Relaxed structures from a DFT study of CHCCHCCH adsorbed on Ru(0001)

They can include metastable forms and reference structures, such as a clean host or a free molecule. Learned potentials proposed many of the starting structures, and made any amorphous part.

A slab (C5H3Ru64), relaxed in rev-vdW-DF2 with the first 32 atoms held:
72
Lattice="10.8425 0 0 -5.4212 9.3898 0 0 0 22.5" pbc="T T F"
Ru 0 1.565 6
Ru 2.711 1.565 6
Ru 5.421 1.565 6
Ru 8.132 1.565 6
Ru -1.355 3.912 6
Ru 1.355 3.912 6
Ru 4.066 3.912 6
Ru 6.777 3.912 6
Ru -2.711 6.26 6
Ru 0 6.26 6
Ru 2.711 6.26 6
Ru 5.421 6.26 6
Ru -4.066 8.607 6
Ru -1.355 8.607 6
Ru 1.355 8.607 6
Ru 4.066 8.607 6
Ru 1.355 0.783 8.138
Ru 4.066 0.783 8.138
Ru 6.777 0.783 8.138
Ru 9.487 0.783 8.138
Ru 0 3.13 8.138
Ru 2.711 3.13 8.138
Ru 5.421 3.13 8.138
Ru 8.132 3.13 8.138
Ru -1.355 5.477 8.138
Ru 1.355 5.477 8.138
Ru 4.066 5.477 8.138
Ru 6.777 5.477 8.138
Ru -2.711 7.825 8.138
Ru 0 7.825 8.138
Ru 2.711 7.825 8.138
Ru 5.421 7.825 8.138
Ru 0.016 6.242 10.242
Ru 2.704 6.241 10.242
Ru 0.004 1.564 10.271
Ru 2.721 1.565 10.272
Ru 5.422 1.57 10.264
Ru 8.146 1.572 10.261
Ru -1.354 3.911 10.271
Ru 1.362 3.909 10.27
Ru 4.078 3.91 10.273
Ru 6.786 3.907 10.268
Ru -2.701 6.273 10.277
Ru 5.424 6.274 10.279
Ru -4.06 8.605 10.295
Ru -1.341 8.61 10.256
Ru 1.363 8.591 10.256
Ru 4.067 8.609 10.254
Ru 1.361 0.814 12.323
Ru 0.001 3.136 12.326
Ru 2.719 3.136 12.325
Ru 5.429 3.152 12.328
Ru 8.139 3.15 12.328
Ru -1.353 5.466 12.322
Ru 1.359 5.485 12.32
Ru 4.064 5.465 12.323
Ru 6.778 5.49 12.322
Ru 4.04 0.827 12.393
Ru 6.783 0.832 12.406
Ru 9.525 0.836 12.389
Ru -2.719 7.821 12.37
Ru -0.042 7.767 12.408
Ru 2.758 7.767 12.394
Ru 5.436 7.82 12.375
C 3.932 8.83 13.949
C 2.56 9.077 13.938
C -1.189 8.845 13.964
C 0.184 9.071 13.956
C 6.795 0.186 14.553
H -1.767 8.535 14.844
H 4.498 8.527 14.839
H 6.799 0.889 15.391

A slab (C5H3Ru64), relaxed in rev-vdW-DF2 with the first 32 atoms held:
72
Lattice="10.8425 0 0 -5.4212 9.3898 0 0 0 22.5" pbc="T T F"
Ru 0 1.565 6
Ru 2.711 1.565 6
Ru 5.421 1.565 6
Ru 8.132 1.565 6
Ru -1.355 3.912 6
Ru 1.355 3.912 6
Ru 4.066 3.912 6
Ru 6.777 3.912 6
Ru -2.711 6.26 6
Ru 0 6.26 6
Ru 2.711 6.26 6
Ru 5.421 6.26 6
Ru -4.066 8.607 6
Ru -1.355 8.607 6
Ru 1.355 8.607 6
Ru 4.066 8.607 6
Ru 1.355 0.783 8.138
Ru 4.066 0.783 8.138
Ru 6.777 0.783 8.138
Ru 9.487 0.783 8.138
Ru 0 3.13 8.138
Ru 2.711 3.13 8.138
Ru 5.421 3.13 8.138
Ru 8.132 3.13 8.138
Ru -1.355 5.477 8.138
Ru 1.355 5.477 8.138
Ru 4.066 5.477 8.138
Ru 6.777 5.477 8.138
Ru -2.711 7.825 8.138
Ru 0 7.825 8.138
Ru 2.711 7.825 8.138
Ru 5.421 7.825 8.138
Ru -1.356 3.912 10.243
Ru 1.36 3.91 10.249
Ru 1.356 8.609 10.228
Ru 2.713 1.548 10.261
Ru 0.012 1.57 10.291
Ru 5.43 1.562 10.272
Ru 8.137 1.563 10.261
Ru 4.087 3.912 10.263
Ru 6.784 3.907 10.271
Ru -2.703 6.258 10.279
Ru 0.013 6.252 10.262
Ru 2.717 6.259 10.264
Ru 5.437 6.263 10.253
Ru -4.058 8.602 10.271
Ru -1.351 8.601 10.276
Ru 4.066 8.597 10.286
Ru 4.098 0.762 12.33
Ru 6.791 0.764 12.319
Ru 9.458 0.789 12.33
Ru 5.434 3.127 12.33
Ru 8.156 3.129 12.324
Ru -1.366 5.485 12.317
Ru 6.788 5.46 12.328
Ru -2.685 7.817 12.327
Ru 0.008 7.821 12.313
Ru 5.448 7.843 12.341
Ru 1.347 0.806 12.393
Ru -0.05 3.079 12.395
Ru 2.824 3.063 12.377
Ru 1.323 5.477 12.414
Ru 4.117 5.458 12.427
Ru 2.751 7.863 12.392
C 1.309 2.418 13.942
C 1.596 3.788 13.855
C 2.81 5.834 13.993
C 3.615 6.959 14.039
C 1.779 5.035 14.551
H 1.304 1.893 14.907
H 4.175 7.308 14.912
H 1.153 5.354 15.391

A slab (C5H3Ru64), relaxed in rev-vdW-DF2 with the first 32 atoms held:
72
Lattice="10.8425 0 0 -5.4212 9.3898 0 0 0 22.5" pbc="T T F"
Ru 0 1.565 6
Ru 2.711 1.565 6
Ru 5.421 1.565 6
Ru 8.132 1.565 6
Ru -1.355 3.912 6
Ru 1.355 3.912 6
Ru 4.066 3.912 6
Ru 6.777 3.912 6
Ru -2.711 6.26 6
Ru 0 6.26 6
Ru 2.711 6.26 6
Ru 5.421 6.26 6
Ru -4.066 8.607 6
Ru -1.355 8.607 6
Ru 1.355 8.607 6
Ru 4.066 8.607 6
Ru 1.355 0.783 8.138
Ru 4.066 0.783 8.138
Ru 6.777 0.783 8.138
Ru 9.487 0.783 8.138
Ru 0 3.13 8.138
Ru 2.711 3.13 8.138
Ru 5.421 3.13 8.138
Ru 8.132 3.13 8.138
Ru -1.355 5.477 8.138
Ru 1.355 5.477 8.138
Ru 4.066 5.477 8.138
Ru 6.777 5.477 8.138
Ru -2.711 7.825 8.138
Ru 0 7.825 8.138
Ru 2.711 7.825 8.138
Ru 5.421 7.825 8.138
Ru 8.142 1.534 10.246
Ru 0.01 1.565 10.238
Ru -1.327 3.914 10.245
Ru 2.718 1.557 10.273
Ru 5.418 1.565 10.265
Ru 1.364 3.915 10.266
Ru 4.08 3.92 10.272
Ru 6.778 3.909 10.257
Ru -2.71 6.248 10.256
Ru 0.01 6.265 10.262
Ru 2.715 6.255 10.286
Ru 5.419 6.254 10.256
Ru -4.054 8.599 10.276
Ru -1.345 8.601 10.278
Ru 1.354 8.61 10.261
Ru 4.073 8.616 10.285
Ru 1.335 0.789 12.324
Ru 4.053 0.765 12.332
Ru 0.051 3.135 12.318
Ru 2.712 3.128 12.324
Ru 5.361 3.116 12.328
Ru 8.207 3.139 12.343
Ru 1.333 5.459 12.33
Ru 4.064 5.486 12.33
Ru 0.009 7.843 12.334
Ru 2.703 7.812 12.335
Ru 5.436 7.817 12.326
Ru 9.484 0.721 12.397
Ru -1.346 5.496 12.385
Ru 6.731 5.462 12.448
Ru -2.715 7.829 12.35
Ru 6.736 0.804 12.452
C 8.206 0.593 14.049
C 7.678 1.89 13.996
C 7.67 4.425 14.004
C -2.657 5.728 14.022
C 7.994 3.158 14.58
H -2.642 6.402 14.885
H 2.806 9.334 14.93
H 8.834 3.157 15.29
